Relaxed structures: R-3m MgCN2(01-12) on P41212 SiO2(001)

3 cells of MgCN2(01-12) on 2 of SiO2(001), with [01-1-1] along [100]; the film is strained by +1.8% and −2.2% in the plane and +0.9% along its normal. The learned potential PET-MAD placed the film on the substrate, for up to three pairs of terminations. DFT then relaxed up to 6 Å on each side of the interface, with the rest of the substrate held and the rest of the film rigid, and the same atoms of each slab alone.

The interface (21 C, 21 Mg, 42 N, 44 O and 22 Si atoms), relaxed in r2SCAN+rVV10:
150
Lattice="4.9536 0 0 0 9.9073 0 0 0 50.4" pbc="T T F"
O 3.043 1.301 6.833
O 3.043 6.255 6.833
Si 1.907 0.943 7.759
Si 1.907 5.896 7.759
O 1.261 4.457 8.059
O 1.261 9.41 8.059
O 1.221 1.936 8.831
O 1.221 6.889 8.831
Si 1.504 3.454 9.306
Si 1.504 8.407 9.306
O 3.039 3.633 9.778
O 3.039 8.587 9.778
O 0.56 3.786 10.566
O 0.56 8.74 10.566
Si 3.986 3.989 11.034
Si 3.986 8.943 11.034
O 3.769 0.571 11.477
O 3.769 5.525 11.477
O 3.651 3.046 12.298
O 3.651 7.999 12.298
Si 3.441 1.513 12.748
Si 3.441 6.466 12.748
O 1.908 1.303 13.198
O 1.908 6.256 13.198
O 4.385 1.174 14.012
O 4.385 6.128 14.012
Si 0.964 0.964 14.462
Si 0.964 5.918 14.462
O 1.174 4.385 14.912
O 1.174 9.338 14.912
O 1.302 1.908 15.726
O 1.302 6.862 15.726
Si 1.513 3.441 16.176
Si 1.513 8.395 16.176
O 3.046 3.651 16.626
O 3.046 8.605 16.626
O 0.569 3.779 17.44
O 0.569 8.733 17.44
Si 3.989 3.989 17.89
Si 3.989 8.943 17.89
O 3.779 0.569 18.339
O 3.779 5.523 18.339
O 3.651 3.046 19.153
O 3.651 7.999 19.153
Si 3.441 1.513 19.603
Si 3.441 6.466 19.603
O 1.874 1.249 19.893
O 1.956 6.197 20.176
O 4.432 6.053 20.84
O 4.356 1.355 20.907
Si 0.939 0.932 21.158
Si 0.974 5.925 21.437
O 0.852 9.262 21.442
O 1.266 4.457 22.111
O 1.552 1.816 22.379
O 1.188 6.976 22.644
Si 1.256 8.577 22.861
O 2.765 9.129 23.034
Si 1.249 3.208 23.124
O 4.734 3.054 23.767
O 0.237 9.09 24.014
O 2.283 3.3 24.403
Si 3.61 9.198 24.423
Si 3.648 2.505 24.784
O 3.4 0.916 24.967
O 2.951 8.176 25.393
N 4.133 2.917 26.443
C 0.36 2.937 26.927
N 4.467 6.006 26.895
N 4.622 9.461 27.13
Mg 3.225 7.777 27.233
Mg 3.233 0.988 27.296
C 0.63 6.105 27.334
Mg 3.037 4.627 27.362
N 1.42 2.96 27.474
C 0.804 9.457 27.503
N 1.776 6.195 27.8
N 1.966 9.453 27.908
N 3.543 1.357 29.404
N 3.486 4.418 29.419
N 3.568 7.739 29.515
C 4.65 1.295 29.922
C 4.601 4.461 29.925
Mg 2.156 6.192 29.927
Mg 2.146 2.857 30.008
C 4.68 7.784 30.004
Mg 2.226 9.428 29.966
N 0.803 1.23 30.444
N 0.759 4.503 30.436
N 0.849 7.832 30.496
N 2.621 2.809 32.086
N 2.621 6.112 32.086
N 2.621 9.414 32.086
Mg 1.246 1.257 32.603
C 3.721 2.91 32.603
Mg 1.246 4.559 32.603
C 3.721 6.213 32.603
Mg 1.246 7.862 32.603
C 3.721 9.515 32.603
N 4.819 3.01 33.12
N 4.819 6.313 33.12
N 4.819 9.615 33.12
N 1.606 1.158 34.717
N 1.606 4.46 34.717
N 1.606 7.763 34.717
C 2.705 1.259 35.234
Mg 0.231 2.908 35.234
C 2.705 4.562 35.234
Mg 0.231 6.21 35.234
C 2.705 7.864 35.234
Mg 0.231 9.513 35.234
N 3.804 1.359 35.751
N 3.804 4.661 35.751
N 3.804 7.964 35.751
N 0.59 2.809 37.349
N 0.59 6.112 37.349
N 0.59 9.414 37.349
Mg 4.169 1.257 37.866
C 1.689 2.91 37.866
Mg 4.169 4.559 37.866
C 1.689 6.213 37.866
Mg 4.169 7.862 37.866
C 1.689 9.515 37.866
N 2.788 3.01 38.383
N 2.788 6.313 38.383
N 2.788 9.615 38.383
N 4.615 1.299 39.994
N 4.615 4.601 39.994
N 4.615 7.904 39.994
C 0.784 1.306 40.474
Mg 3.262 2.96 40.527
C 0.784 4.609 40.474
Mg 3.262 6.263 40.527
C 0.784 7.911 40.474
Mg 3.262 9.565 40.527
N 1.901 1.312 40.959
N 1.901 4.614 40.959
N 1.901 7.917 40.959
N 3.616 2.96 42.736
N 3.616 6.263 42.736
N 3.616 9.565 42.736
Mg 2.218 1.31 43.063
Mg 2.218 4.612 43.063
Mg 2.218 7.915 43.063
C 4.774 2.959 43.171
C 4.774 6.262 43.171
C 4.774 9.564 43.171
N 0.962 2.959 43.573
N 0.962 6.261 43.573
N 0.962 9.563 43.573

The strained slab of R-3m MgCN2(01-12) alone (21 C, 21 Mg and 42 N atoms), relaxed in r2SCAN+rVV10:
84
Lattice="4.9536 0 0 0 9.9073 0 0 0 30.24" pbc="T T F"
N 0.766 3.177 6.765
N 0.765 6.479 6.765
N 0.766 9.781 6.765
C 4.578 3.178 7.178
C 4.578 6.48 7.178
C 4.578 9.783 7.178
Mg 2.016 1.526 7.3
Mg 2.016 4.829 7.3
Mg 2.016 8.131 7.3
N 3.418 3.179 7.612
N 3.418 6.482 7.612
N 3.418 9.784 7.612
N 1.702 1.523 9.392
N 1.702 4.825 9.392
N 1.702 8.128 9.392
Mg 3.061 3.181 9.829
Mg 3.061 6.483 9.829
Mg 3.061 9.786 9.829
C 0.58 1.532 9.873
C 0.58 4.834 9.873
C 0.58 8.137 9.873
N 4.41 1.541 10.352
N 4.41 4.843 10.352
N 4.41 8.146 10.352
N 2.597 3.133 11.972
N 2.597 6.436 11.972
N 2.597 9.738 11.972
Mg 3.972 1.581 12.489
C 1.498 3.235 12.489
Mg 3.972 4.884 12.489
C 1.498 6.537 12.489
Mg 3.972 8.186 12.489
C 1.498 9.84 12.489
N 0.399 0.032 13.006
N 0.399 3.334 13.006
N 0.399 6.637 13.006
N 3.613 1.482 14.603
N 3.613 4.785 14.603
N 3.613 8.087 14.603
C 2.513 1.584 15.12
Mg 0.034 3.232 15.12
C 2.513 4.886 15.12
Mg 0.034 6.535 15.12
C 2.513 8.188 15.12
Mg 0.034 9.837 15.12
N 1.415 1.683 15.637
N 1.415 4.986 15.637
N 1.415 8.288 15.637
N 4.628 3.133 17.235
N 4.628 6.436 17.235
N 4.628 9.738 17.235
Mg 1.05 1.581 17.752
C 3.529 3.235 17.752
Mg 1.05 4.884 17.752
C 3.529 6.537 17.752
Mg 1.05 8.186 17.752
C 3.529 9.84 17.752
N 2.43 0.032 18.269
N 2.43 3.334 18.269
N 2.43 6.637 18.269
N 0.603 1.623 19.88
N 0.603 4.925 19.88
N 0.603 8.228 19.88
C 4.435 1.63 20.36
Mg 1.956 3.284 20.412
C 4.435 4.933 20.36
Mg 1.956 6.587 20.412
C 4.435 8.235 20.36
Mg 1.956 9.889 20.412
N 3.318 1.636 20.844
N 3.318 4.939 20.844
N 3.318 8.241 20.844
N 1.603 3.285 22.622
N 1.603 6.587 22.622
N 1.603 9.889 22.622
Mg 3.001 1.634 22.949
Mg 3.001 4.937 22.949
Mg 3.001 8.239 22.949
C 0.444 3.284 23.057
C 0.444 6.586 23.057
C 0.444 9.888 23.057
N 4.256 3.283 23.459
N 4.256 6.585 23.459
N 4.256 9.888 23.459

The interface (21 C, 21 Mg, 42 N, 44 O and 22 Si atoms), relaxed in r2SCAN+rVV10:
150
Lattice="4.9536 0 0 0 9.9073 0 0 0 50.4" pbc="T T F"
O 4.165 1.311 6.527
O 4.165 6.264 6.527
Si 0.475 0.944 7.271
Si 0.475 5.897 7.271
O 1.103 4.433 7.438
O 1.103 9.386 7.438
O 1.343 1.916 8.207
O 1.343 6.87 8.207
Si 1.529 3.457 8.657
Si 1.529 8.41 8.657
O 3.064 3.669 9.094
O 3.064 8.622 9.094
O 0.587 3.775 9.936
O 0.587 8.728 9.936
Si 4 3.99 10.369
Si 4 8.944 10.369
O 3.791 0.576 10.808
O 3.791 5.53 10.808
O 3.651 3.046 11.627
O 3.651 7.999 11.627
Si 3.441 1.513 12.077
Si 3.441 6.466 12.077
O 1.908 1.303 12.527
O 1.908 6.256 12.527
O 4.385 1.174 13.341
O 4.385 6.128 13.341
Si 0.964 0.964 13.791
Si 0.964 5.918 13.791
O 1.174 4.385 14.241
O 1.174 9.338 14.241
O 1.302 1.908 15.055
O 1.302 6.862 15.055
Si 1.513 3.441 15.505
Si 1.513 8.395 15.505
O 3.046 3.651 15.955
O 3.046 8.605 15.955
O 0.569 3.779 16.769
O 0.569 8.733 16.769
Si 3.989 3.989 17.219
Si 3.989 8.943 17.219
O 3.779 0.569 17.668
O 3.779 5.523 17.668
O 3.651 3.046 18.483
O 3.651 7.999 18.483
Si 3.441 1.513 18.932
Si 3.441 6.466 18.932
O 1.869 6.336 19.283
O 1.942 1.225 19.46
O 4.418 1.221 20.197
O 4.348 6.079 20.2
Si 0.966 5.926 20.546
Si 0.967 0.982 20.733
O 1.288 4.378 20.88
O 1.071 9.4 21.341
O 1.284 6.821 21.831
O 1.347 2.009 21.938
Si 1.625 3.566 22.229
Si 1.398 8.3 22.485
O 3.158 3.795 22.696
O 2.916 8.483 22.97
O 0.698 4.131 23.433
Si 4.129 4.574 23.725
O 3.892 6.143 23.744
O 0.397 8.348 23.755
Si 3.86 7.764 24.093
N 3.876 3.943 25.305
O 3.352 8.023 25.554
C 3.266 3.513 26.235
Mg 2.206 8.114 27.043
N 0.804 9.76 27.039
N 0.774 6.494 27.056
N 2.658 3.16 27.257
C 4.656 9.761 27.54
C 4.629 6.462 27.565
Mg 2.103 1.246 27.656
Mg 2.032 5.093 27.722
N 3.519 6.422 28.104
N 3.538 9.77 28.068
N 1.683 1.542 29.702
N 1.664 4.771 29.742
N 1.694 8.114 29.767
C 0.561 1.557 30.195
C 0.539 4.776 30.228
Mg 3.071 6.543 30.199
Mg 3.073 9.698 30.174
Mg 2.972 3.162 30.318
C 0.59 8.122 30.267
N 4.399 1.577 30.695
N 4.374 4.777 30.716
N 4.42 8.131 30.776
N 2.587 3.117 32.361
N 2.587 6.419 32.361
N 2.587 9.722 32.361
Mg 3.961 1.564 32.878
C 1.487 3.218 32.878
Mg 3.961 4.867 32.878
C 1.487 6.521 32.878
Mg 3.961 8.169 32.878
C 1.487 9.823 32.878
N 0.388 0.015 33.395
N 0.388 3.318 33.395
N 0.388 6.62 33.395
N 3.602 1.466 34.992
N 3.602 4.768 34.992
N 3.602 8.07 34.992
C 2.503 1.567 35.509
Mg 0.023 3.216 35.509
C 2.503 4.869 35.509
Mg 0.023 6.518 35.509
C 2.503 8.172 35.509
Mg 0.023 9.82 35.509
N 1.404 1.667 36.026
N 1.404 4.969 36.026
N 1.404 8.271 36.026
N 4.618 3.117 37.624
N 4.618 6.419 37.624
N 4.618 9.722 37.624
Mg 1.039 1.564 38.141
C 3.518 3.218 38.141
Mg 1.039 4.867 38.141
C 3.518 6.521 38.141
Mg 1.039 8.169 38.141
C 3.518 9.823 38.141
N 2.42 0.015 38.658
N 2.42 3.318 38.658
N 2.42 6.62 38.658
N 0.593 1.606 40.269
N 0.593 4.909 40.269
N 0.593 8.211 40.269
C 4.424 1.614 40.749
C 4.424 4.916 40.749
C 4.424 8.219 40.749
Mg 1.946 3.268 40.801
Mg 1.946 6.57 40.801
Mg 1.946 9.873 40.801
N 3.307 1.619 41.233
N 3.307 4.922 41.233
N 3.307 8.224 41.233
N 1.592 3.268 43.011
N 1.592 6.57 43.011
N 1.592 9.873 43.011
Mg 2.99 1.618 43.338
Mg 2.99 4.92 43.338
Mg 2.99 8.222 43.338
C 0.433 3.267 43.446
C 0.433 6.569 43.446
C 0.433 9.872 43.446
N 4.246 3.266 43.848
N 4.246 6.569 43.848
N 4.246 9.871 43.848
